Relaxed crystal structures

PbPdO4 (P2/m), relaxed in r2SCAN:
{"group": "P2/m", "cell": {"a": 4.683, "b": 3.251, "c": 4.805, "beta": 91.06}, "sites": [["Pd", "1a", 0, 0, 0], ["Pb", "1h", 0.5, 0.5, 0.5], ["O", "2m", 0.2551, 0, 0.3329], ["O", "2n", 0.2159, 0.5, 0.864]]}

Ag2Pd3O8 (Cm), relaxed in PBEsol:
{"group": "Cm", "cell": {"a": 10.667, "b": 6.074, "c": 5.161, "beta": 107.41}, "sites": [["Ag", "2a", 0, 0, 0], ["Ag", "2a", 0.4326, 0, 0.244], ["Pd", "2a", 0.7147, 0, 0.1523], ["Pd", "4b", 0.214, 0.2463, 0.6502], ["O", "2a", 0.11, 0, 0.7188], ["O", "2a", 0.3182, 0, 0.5777], ["O", "2a", 0.6152, 0, 0.756], ["O", "2a", 0.8138, 0, 0.5504], ["O", "4b", 0.0998, 0.2793, 0.2685], ["O", "4b", 0.3269, 0.2789, 0.0343]]}

Ca5Pd3O12 (P-62m), relaxed in PBEsol:
{"group": "P-62m", "cell": {"a": 9.35, "c": 3.154}, "sites": [["Pd", "3f", 0.3304, 0, 0], ["Ca", "2d", "1/3", "2/3", 0.5], ["Ca", "3g", 0.7137, 0, 0.5], ["O", "3g", 0.1952, 0, 0.5], ["O", "3g", 0.4614, 0, 0.5], ["O", "6j", 0.4461, 0.2442, 0]]}
